Relaxed structures: amorphous B69H21N10 at 1.824 g/cm³

A learned potential made each cell by melting and quenching, and DFT then relaxed it at 0 K.

A cell of the glass, at a fixed density (B81H25N12), relaxed in r2SCAN+rVV10:
118
Lattice="9.9095 0 0 0 9.9095 0 0 0 9.9095" pbc="T T T"
B 4.638 4.746 0.029
N 5.86 5.819 0.034
B 8.106 1.518 0.119
B 2.034 2.605 0.289
H 0.911 1.868 0.47
B 5.012 2.933 0.479
H 8.521 4.059 0.549
B 2.836 5.308 0.54
H 6.368 9.547 0.48
B 5.343 7.143 0.635
H 9.362 9.162 0.597
H 6.496 5.391 0.712
N 2.241 6.734 0.795
B 7.053 0.422 1.043
B 6.605 2.205 0.979
B 8.252 3.021 1.045
B 8.818 0.183 1.119
B 9.52 1.785 1.161
B 3.403 2.441 1.405
B 2.281 3.863 1.492
B 4.106 4.107 1.587
H 8.608 6.635 1.841
N 5.381 7.476 2.021
B 2.215 7.315 2.097
B 6.579 1.268 2.509
B 7.235 2.902 2.5
B 7.879 0.008 2.65
B 9.056 2.702 2.595
B 9.457 0.878 2.672
H 0.519 4.958 2.741
B 4.242 8.083 2.669
B 3.499 1.463 2.842
B 8.131 6.797 2.924
B 6.227 4.184 3.015
B 1.667 4.3 3.066
B 6.417 7.298 3.116
B 1.509 8.463 3.155
B 0.081 3.874 3.308
B 4.048 9.664 3.268
B 5.17 1.095 3.378
B 4.493 4.138 3.418
B 8.033 1.587 3.478
B 3.14 6.911 3.453
B 6.932 5.658 3.557
B 7.722 8.425 3.589
B 0.689 0.035 3.695
B 2.864 5.262 3.719
B 2.46 0.346 3.803
B 4.253 2.549 4.014
H 9.207 4.664 4.238
B 8.499 5.704 4.275
B 9.034 7.377 4.335
B 2.599 2.064 4.434
B 4.251 5.841 4.402
B 5.631 4.845 4.519
B 0.541 8.319 4.534
B 5.814 6.596 4.637
H 8.092 1.59 4.676
B 1.204 3.325 4.701
B 6.299 8.305 4.708
B 5.208 9.65 4.66
B 2.242 7.897 4.841
B 1.305 1.091 4.996
B 5.348 1.543 5.04
B 3.514 9.321 4.961
H 6.539 2.064 5.261
B 2.846 6.275 5.251
B 7.091 5.511 5.356
B 7.882 8.217 5.483
B 0.179 9.787 5.487
B 3.891 2.172 5.68
B 2.823 0.824 5.764
B 8.491 6.524 5.83
N 0.806 3.765 5.938
H 2.048 5.638 5.872
B 6.159 4.19 6.039
B 3.404 7.699 5.987
B 4.469 0.514 6.108
B 8.567 9.601 6.143
B 6.662 7.068 6.18
B 1.138 8.467 6.27
H 3.794 3.172 6.437
B 6.444 2.6 6.462
B 1.464 0.266 6.662
N 9.564 6.054 6.836
B 0.413 4.675 6.878
H 5.3 4.753 6.913
H 8.159 0.329 7.062
H 4.828 0.262 7.204
B 5.079 3.483 7.155
H 6.925 1.885 7.264
B 0.496 7.258 7.309
N 3.665 8.05 7.338
H 1.022 0.867 7.592
H 2.206 2.702 7.605
N 6.057 6.971 7.607
B 2.489 8.789 7.763
H 3.201 5.5 7.877
B 4.833 7.632 8.12
N 0.403 4.505 8.522
B 9.472 5.861 8.466
B 2.694 3.044 8.617
B 4.446 3.382 8.747
H 9.706 3.686 8.655
B 6.739 6.238 8.685
N 0.559 6.983 8.707
H 8.243 1.495 8.847
B 3.261 4.758 8.806
N 8.076 5.871 8.955
N 2.055 8.825 9.128
H 3.868 0.87 9.285
H 1.304 9.498 9.275
B 1.727 4.206 9.459
N 4.745 7.908 9.528
B 3.664 1.991 9.614
B 1.595 7.465 9.573
H 8.105 5.378 9.843
H 4.097 8.649 9.785

A cell of the glass, at a fixed density (B83H25N12), relaxed in r2SCAN+rVV10:
120
Lattice="9.9759 0 0 0 9.9759 0 0 0 9.9759" pbc="T T T"
N 8.657 0.906 0.033
N 6.278 9.91 0.186
B 4.24 8.27 0.364
B 1.49 3.263 0.541
B 3.088 5.311 0.507
H 1.647 8.019 0.607
B 7.46 0.617 0.699
B 0.105 1.051 0.735
H 3.362 0.645 0.808
H 8.661 6.02 0.823
N 1.841 4.639 0.978
B 5.495 7.285 1.003
N 0.512 2.432 1.188
B 3.769 6.721 1.216
B 2.675 8.103 1.202
B 5.468 9.161 1.229
B 3.648 9.591 1.313
H 0.23 0.198 1.58
H 3.627 2.728 1.685
B 6.652 4.159 1.69
H 0.803 6.499 1.799
B 0.905 5.316 1.873
H 7.475 7.753 1.992
B 6.365 7.993 2.364
B 9.893 2.748 2.502
B 4.875 6.684 2.498
N 3.995 2.872 2.625
B 7.137 0.942 2.66
B 5.368 3.574 2.684
B 8.253 3.863 2.745
B 2.72 8.998 2.663
B 3.148 7.28 2.805
H 9.312 8.184 2.94
H 1.672 9.488 2.924
B 5.954 9.676 2.88
B 4.123 0.007 2.993
B 8.447 1.807 2.97
B 6.875 2.783 3.025
B 9.96 4.437 3.024
B 5.869 5.277 3.066
H 2.429 6.494 3.352
B 3.983 1.59 3.46
B 5.926 6.819 3.805
B 1.075 3.186 3.878
B 2.909 3.178 3.854
B 0.13 1.655 4.022
B 9.305 8.698 4.008
B 3.599 8.545 4.102
B 6.429 8.479 4.072
B 8.495 0.428 4.205
B 8.649 4.886 4.208
B 5.799 3.944 4.318
H 3.28 4.363 4.252
B 5.051 9.459 4.38
B 0.328 0.078 4.492
B 7.502 3.682 4.463
B 6.886 5.433 4.513
B 0.266 4.432 4.847
B 7.773 8.942 4.876
B 3.728 2.16 5.036
B 5.117 7.823 5.017
H 2.867 8.619 5.026
B 4.792 0.999 5.113
H 1.424 7.689 5.11
B 4.237 3.846 5.201
B 8.24 6.144 5.33
B 0.545 8.454 5.266
H 0.909 5.252 5.415
B 0.222 2.795 5.518
H 7.816 2.957 5.494
B 8.928 7.783 5.544
B 9.377 1.184 5.662
B 5.196 2.461 5.814
B 8.769 3.913 5.751
H 3.178 6.012 5.779
B 7.732 0.498 5.894
B 0.609 9.959 6.202
B 3.665 5.061 6.341
B 6.185 1.008 6.414
H 1.062 2.695 6.367
B 6.753 5.944 6.371
B 5.452 7.117 6.517
H 1.625 0.44 6.602
B 7.959 8.883 6.597
B 9.784 8.594 6.872
H 2.819 4.467 6.991
B 9.039 0.216 7.146
B 8.1 4.857 7.077
B 8.232 6.647 7.059
B 5.114 5.609 7.21
B 6.873 7.721 7.224
B 5.465 3.209 7.317
N 5.627 0.561 7.679
H 0.272 8.019 7.796
B 6.417 4.431 7.878
B 4.355 1.25 8.066
H 2.457 8.293 8.056
N 4.43 2.652 8.169
B 5.451 7.21 8.308
B 3.325 9.049 8.344
N 3.189 0.511 8.428
B 8.968 5.817 8.351
H 0.177 5.848 8.451
B 9.3 0.69 8.765
B 8.03 4.376 8.8
B 7.735 7.2 8.767
N 4.645 8.5 8.826
B 5.734 9.673 8.84
B 2.097 1.318 8.997
B 3.514 3.401 8.975
H 8.617 3.366 9.023
B 5.233 5.332 8.998
H 8.225 8.208 9.165
N 0.824 0.636 9.326
H 1.005 9.602 9.324
N 2.313 2.683 9.427
N 3.9 4.716 9.456
B 8.001 5.836 9.823
B 6.335 6.476 9.793
B 6.675 4.726 9.936

A cell of the glass, at a fixed density (B83H25N12), relaxed in r2SCAN+rVV10:
120
Lattice="9.9759 0 0 0 9.9759 0 0 0 9.9759" pbc="T T T"
N 2.808 1.502 0.34
H 1.967 8.523 0.302
B 4.058 0.91 0.38
H 9.473 0.92 0.645
N 6.913 9.691 0.674
B 7.527 3.338 0.781
H 2.513 2.176 1.035
B 6.455 0.993 1.23
B 7.44 4.999 1.203
H 9.398 6.829 1.2
B 8.246 6.54 1.271
N 7.188 2.203 1.614
B 7.772 8.991 1.583
B 9.969 0.37 1.748
N 5.004 0.947 1.713
H 6.355 5.2 1.686
H 2.859 3.835 1.79
H 6.421 7.431 1.776
H 4.835 9.921 1.908
H 8.364 5.434 2.016
N 7.393 7.604 2.049
N 8.873 9.663 2.274
H 0.44 5.576 2.438
H 2.045 8.609 2.417
N 0.904 1.106 2.607
H 3.54 6.477 2.769
N 2.647 9.301 2.838
B 2.565 4.132 2.905
B 2.305 0.69 2.972
B 4.744 1.559 3.168
B 7.267 2.064 3.173
B 0.085 2.111 3.347
B 1.172 5.145 3.256
H 3.4 8.895 3.374
N 3.335 1.592 3.544
B 2.93 5.716 3.451
B 8.499 0.199 3.617
B 7.403 7.509 3.636
N 8.65 1.723 3.677
B 1.107 3.449 3.795
N 6.008 1.867 3.912
H 4.969 4.253 3.877
H 5.304 6.146 3.869
H 5.358 9.088 3.875
H 9.883 7.495 3.987
B 2.804 2.873 4.106
H 8.105 5.002 4.099
B 3.831 4.316 4.187
B 1.737 6.265 4.425
B 6.132 6.683 4.498
B 6.183 8.459 4.477
B 7.792 6.047 4.588
B 8.861 7.489 4.597
B 7.88 8.97 4.573
H 1.557 7.377 5.015
B 0.914 4.935 5.078
B 6.01 1.924 5.497
B 1.766 3.466 5.474
B 2.925 5.267 5.465
H 1.777 9.771 5.54
B 3.452 3.478 5.713
B 1.531 6.394 6.019
B 5.784 7.644 5.958
B 6.917 9.008 5.989
B 9.114 2.289 6.115
B 6.822 6.108 6.063
B 8.559 6.606 6.108
B 8.616 8.428 6.109
B 0.198 3.592 6.171
B 4.606 2.43 6.393
B 7.491 2.085 6.501
B 6.571 0.517 6.585
B 9.935 5.635 6.641
B 1.339 9.952 6.64
B 6.142 3.235 6.802
B 3.077 6.408 6.95
B 4.881 0.808 7.003
B 0.035 1.082 6.972
B 7.304 7.605 6.985
B 4.321 7.67 7.032
B 1.851 3.097 7.135
B 9.702 9.292 7.086
B 6.267 4.96 7.324
B 5.791 6.729 7.439
B 3.185 4.639 7.487
B 1.497 6.981 7.546
B 3.983 9.337 7.518
B 1.655 1.477 7.609
B 4.657 3.872 7.632
B 0.127 4.182 7.783
B 1.144 8.58 7.806
B 7.606 0.894 7.862
B 5.146 2.37 8.034
B 2.387 9.836 8.059
B 6.912 2.382 8.212
B 9.079 0.383 8.334
B 6.032 0.827 8.309
B 0.687 5.65 8.435
B 1.795 4.253 8.502
B 9.058 5.476 8.505
B 2.421 5.886 8.522
B 7.454 4.751 8.631
B 0.225 1.703 8.669
B 9.144 3.069 8.724
B 6.75 7.505 8.704
B 4.798 8.241 8.777
B 6.064 5.774 8.907
B 9.764 8.879 8.857
B 4.704 0.024 9.048
N 7.697 3.307 9.201
B 1.804 0.997 9.309
H 9.148 8.009 9.347
B 1.444 9.191 9.445
B 6.297 9.196 9.354
H 1.909 3.688 9.539
H 2.899 6.257 9.538
H 5.164 5.556 9.649
B 7.633 6.137 9.622
H 4.229 7.626 9.615
B 0.177 0.363 9.742

A cell of the glass, at a fixed density (B81H25N12), relaxed in r2SCAN+rVV10:
118
Lattice="9.9095 0 0 0 9.9095 0 0 0 9.9095" pbc="T T T"
N 2.856 3.615 0.026
B 7.042 4.199 0.072
H 9.022 4.823 0.125
H 2.494 4.563 0.166
B 9.365 9.878 0.198
B 7.878 6.517 0.309
B 4.334 3.555 0.402
H 5.1 5.94 0.467
B 5.481 4.837 0.603
B 1.4 8.278 0.619
B 1.821 2.663 0.658
B 6.195 1.614 0.922
B 6.355 8.166 0.979
B 7.982 0.975 1.119
B 7.391 2.862 1.157
B 6.461 9.817 1.34
B 8.987 2.466 1.365
B 2.01 1.051 1.526
B 4.681 2.34 1.514
B 0.537 3.524 1.472
H 0.532 4.716 1.528
B 2.658 7.36 1.451
B 0.696 9.822 1.525
H 2.645 6.178 1.694
N 8.436 6.837 1.653
B 6.638 4.264 1.85
H 9.399 6.593 1.86
B 4.944 3.962 2.026
H 5.937 6.307 2.032
B 4.936 9.394 1.956
B 1.404 8.238 2.233
N 6.185 7.267 2.272
B 3.433 0.179 2.357
B 3.38 1.833 2.397
B 1.636 2.51 2.36
B 6.126 2.666 2.427
B 9.152 0.89 2.465
H 7.271 4.954 2.55
B 3.544 8.377 2.604
B 7.618 7.475 2.691
H 4.24 4.487 2.837
B 9.849 2.563 2.85
B 0.899 1.044 2.98
B 5.156 8.026 3.036
H 0.863 8.038 3.27
B 6.162 9.793 3.273
H 0.95 5.512 3.535
B 7.851 0.454 3.57
B 6.426 1.637 3.784
B 2.397 2.296 3.844
B 3.541 1.093 4.037
B 7.421 8.632 4.037
B 2.996 9.302 4.041
H 8.064 5.281 4.167
B 4.024 7.934 4.295
B 9.75 3.354 4.36
B 1.834 0.602 4.478
B 5.112 0.656 4.493
B 0.717 4.913 4.534
B 5.589 8.797 4.658
H 3.743 6.904 4.812
B 1.455 3.355 4.927
B 8.801 4.696 4.893
B 7.697 1.573 5.001
B 8.264 9.689 5.127
H 3.223 5.034 5.205
B 6.054 1.63 5.545
B 2.484 1.955 5.453
B 8.549 2.937 5.549
H 9.391 9.451 5.467
B 2.136 4.74 5.587
H 1.35 7.044 5.948
B 6.902 8.755 5.934
B 5.532 0.003 6.052
B 1.081 0.962 6.091
B 0.254 2.475 6.074
H 5.608 2.586 6.084
B 0.993 5.914 6.088
H 8.611 6.85 6.235
B 7.199 0.523 6.293
B 8.217 4.366 6.443
B 9.115 5.81 6.444
B 1.859 3.197 6.58
H 1.185 0.138 6.947
H 4.717 9.75 6.905
H 4.935 3.873 7.029
H 8.985 0.612 7.206
B 8.77 3.085 7.332
B 1.929 4.811 7.309
N 7.202 8.134 7.378
N 8.022 0.534 7.574
N 5.259 4.529 7.737
B 0.399 5.621 7.733
B 4.402 5.707 7.886
B 8.829 4.772 7.985
N 2.95 5.643 8.028
B 0.476 3.763 8.116
N 4.947 7.062 8.114
B 8.113 9.029 8.102
B 6.356 7.479 8.329
B 8.096 1.914 8.363
N 0.827 6.69 8.658
B 2.291 6.72 8.714
B 4.009 7.805 8.836
H 1.601 0.619 8.937
H 4.421 1.425 8.918
H 2.809 3.479 8.922
B 5.571 3.834 9.038
N 9.114 8.792 9.15
B 6.794 2.537 9.344
B 0.305 7.836 9.36
N 8.22 5.151 9.477
B 5.081 2.151 9.599
B 9.111 1.589 9.661
B 0.359 2.831 9.692
N 6.836 7.377 9.742
B 2.853 8.061 9.769
B 1.09 1.106 9.885

A cell of the glass, at a fixed density (B79H24N11), relaxed in r2SCAN+rVV10:
114
Lattice="9.795 0 0 0 9.795 0 0 0 9.795" pbc="T T T"
N 8.265 6.228 0.028
B 2.301 1.134 0.142
B 9.671 3.748 0.157
H 3.9 7.883 0.219
H 9.394 1.444 0.344
B 9.729 5.617 0.32
B 2.646 3.886 0.659
B 1.616 6.507 0.718
B 8.726 2.469 0.806
B 3.183 5.646 0.924
B 5.799 4.379 1.059
B 4.898 5.919 1.121
B 7.581 6.666 1.333
H 1.533 7.556 1.283
B 4.038 4.256 1.484
N 2.762 0.767 1.629
H 8.872 8.235 1.868
B 9.735 3.333 2.005
B 6.321 5.842 1.985
B 7.515 1.743 2.051
B 5.188 3.178 2.065
B 1.605 3.82 2.061
B 0.275 5.037 2.08
B 4.009 1.089 2.222
N 8.053 7.704 2.166
B 5.706 1.642 2.401
B 1.601 0.884 2.617
B 3.547 5.624 2.721
B 4.979 6.684 2.815
H 4.904 7.868 2.836
B 6.879 4.43 2.861
B 1.134 2.424 2.97
B 8.64 4.27 3.08
N 8.365 1.45 3.344
B 1.602 5.123 3.262
H 2.402 6.147 3.274
B 4.044 4.031 3.437
N 0.788 9.712 3.388
B 9.178 0.151 3.598
B 9.299 2.683 3.572
B 7.784 7.821 3.628
B 5.357 2.827 3.728
B 2.183 3.568 3.78
B 6.25 5.873 3.767
B 4.755 1.226 3.9
B 9.787 5.471 3.854
H 7.666 1.377 4.096
B 4.563 5.648 4.182
H 9.604 6.585 4.196
N 8.397 8.94 4.279
N 7.162 6.815 4.474
B 3.763 2.618 4.56
B 5.786 4.33 4.556
H 2.043 8.127 4.586
B 1.22 8.994 4.647
H 4.564 8.629 4.737
B 0.818 2.81 4.76
B 9.195 3.963 4.789
B 1.152 4.545 4.886
B 4.79 9.764 5.014
H 4 6.107 5.127
H 2.686 0.083 5.183
B 8.827 8.782 5.675
H 6.77 1.712 5.904
B 7.503 6.758 5.898
N 0.379 9.212 5.878
B 2.483 0.752 6.184
B 1.354 2.077 6.24
B 3.185 2.319 6.185
B 8.16 3.85 6.197
B 6.343 4.176 6.256
B 1.744 5.212 6.313
H 2.137 6.356 6.304
N 5.043 0.157 6.509
N 7.936 8.018 6.54
H 5.906 0.697 6.668
B 6.964 2.591 6.694
B 0.967 0.367 6.866
B 7.506 5.365 6.89
H 5.135 9.058 7.004
B 3.865 0.964 7.132
B 2.311 3.255 7.445
B 8.487 2.646 7.562
B 0.183 1.749 7.66
B 5.593 3.36 7.722
B 7.309 8.43 7.741
B 4.039 2.623 7.756
B 8.776 4.385 7.76
B 6.033 5.122 7.859
B 2.535 9.778 7.888
B 1.914 4.963 7.984
H 2.834 8.627 7.966
H 0.64 7.247 8.235
H 7.691 9.437 8.26
N 6.124 7.83 8.371
B 6.899 2.374 8.46
B 0.343 4.832 8.533
B 5.387 6.563 8.465
B 0.89 0.38 8.614
B 3.711 1.16 8.847
B 7.578 5.161 8.757
B 1.058 6.34 8.885
H 6.655 1.338 8.989
B 1.512 3.521 9.091
B 8.057 3.459 9.102
B 2.724 5.958 9.124
H 5.787 8.477 9.084
B 3.015 2.698 9.199
H 0.225 9.351 9.168
B 6.377 3.984 9.258
H 8.472 7.07 9.276
B 0.759 1.896 9.417
H 4.624 0.71 9.47
B 4.137 6.749 9.659

A cell of the glass, at a fixed density (B80H24N12), relaxed in r2SCAN+rVV10:
116
Lattice="9.8729 0 0 0 9.8729 0 0 0 9.8729" pbc="T T T"
B 2.88 0.103 0.027
H 3.101 4.937 0.047
B 2.763 1.806 0.147
B 8.949 2.386 0.105
N 6.743 7.104 0.14
B 6.633 1.886 0.16
B 0.883 5.972 0.152
H 9.212 9.833 0.169
N 0.349 3.126 0.263
H 4.102 7.291 0.309
H 5.928 7.643 0.406
N 7.67 2.865 0.514
B 1.374 2.336 0.818
B 4.163 1.103 0.877
N 5.396 1.86 0.924
N 8.265 5.268 0.927
B 7.293 4.116 1.018
B 7.595 6.652 1.31
B 3.673 7.725 1.336
B 2.204 8.763 1.294
B 5.089 3.099 1.621
N 5.986 4.213 1.59
N 1.189 6.079 1.565
B 3.762 9.461 1.648
H 8.973 5.143 1.667
H 8.45 7.41 1.682
B 2.824 2.23 1.847
H 7.548 0.101 2.047
H 1.372 5.173 1.97
B 2.097 7.127 2.057
N 3.801 3.19 2.309
B 5.63 5.345 2.382
H 5.888 8.467 2.467
B 1.322 1.743 2.626
N 6.714 6.272 2.593
B 4.725 8.365 2.604
B 2.371 0.116 2.666
B 1.352 8.507 2.847
N 4.328 5.513 2.929
B 3.737 6.877 2.877
B 3.47 4.396 3.024
B 8.242 9.842 2.997
B 9.627 0.941 3.224
B 9.708 8.957 3.329
B 3.92 9.7 3.445
B 1.416 3.311 3.664
N 2.174 4.446 3.743
B 6.979 6.905 3.715
B 2.275 7.241 3.804
H 4.554 0.738 3.862
B 0.151 2.34 3.864
H 5.937 3.122 3.878
B 2.432 9.033 4.149
B 3.89 8.06 4.163
B 8.33 8.756 4.264
B 1.576 5.704 4.427
B 8.151 0.59 4.632
N 7.45 7.655 4.719
B 6.213 2.955 5.018
B 0.246 1.113 5.106
H 4.509 7.807 5.151
B 9.564 9.355 5.248
H 2.785 1.809 5.334
B 9.474 3.415 5.256
B 0.24 5.079 5.303
B 7.134 1.585 5.431
B 1.476 9.592 5.373
H 9.135 5.928 5.588
H 3.966 3.915 5.652
H 7.268 7.49 5.702
B 7.792 3.185 5.776
H 6.518 5.444 5.766
B 1.84 1.323 5.884
H 5.049 0.651 6.137
B 6.473 4.309 6.141
B 4.918 3.452 6.199
B 5.596 1.706 6.265
B 0.37 2.205 6.505
B 1.425 5.349 6.508
B 0.73 8.553 6.55
B 0.347 4.034 6.822
B 9.558 5.825 6.847
B 9.143 9.155 7.016
B 7.351 1.802 7.06
B 1.166 6.919 7.17
B 1.711 9.853 7.206
H 3.682 6.302 7.336
B 1.617 1.671 7.517
B 7.459 3.621 7.477
B 9.484 7.579 7.519
B 4.625 2.501 7.606
B 2.569 6.003 7.618
B 8.397 0.526 7.708
B 5.733 4.014 7.746
H 3.968 8.791 7.726
B 0.116 0.992 7.843
B 1.972 4.249 7.839
H 6.097 7.396 7.876
B 8.889 4.558 8.005
B 6.216 2.347 8.142
B 2.848 2.806 8.121
B 8.453 6.339 8.149
B 3.111 9.474 8.213
B 3.386 1.336 8.415
H 5.362 4.869 8.485
B 6.933 6.967 8.629
H 6.315 9.775 8.574
B 7.069 0.824 8.711
B 1.72 6.991 8.877
B 2.205 5.244 9.197
B 9.775 7.125 9.195
B 8.873 0.854 9.317
B 0.569 4.314 9.266
B 2.292 8.479 9.417
B 9.131 5.455 9.517
H 9.476 8.052 9.868
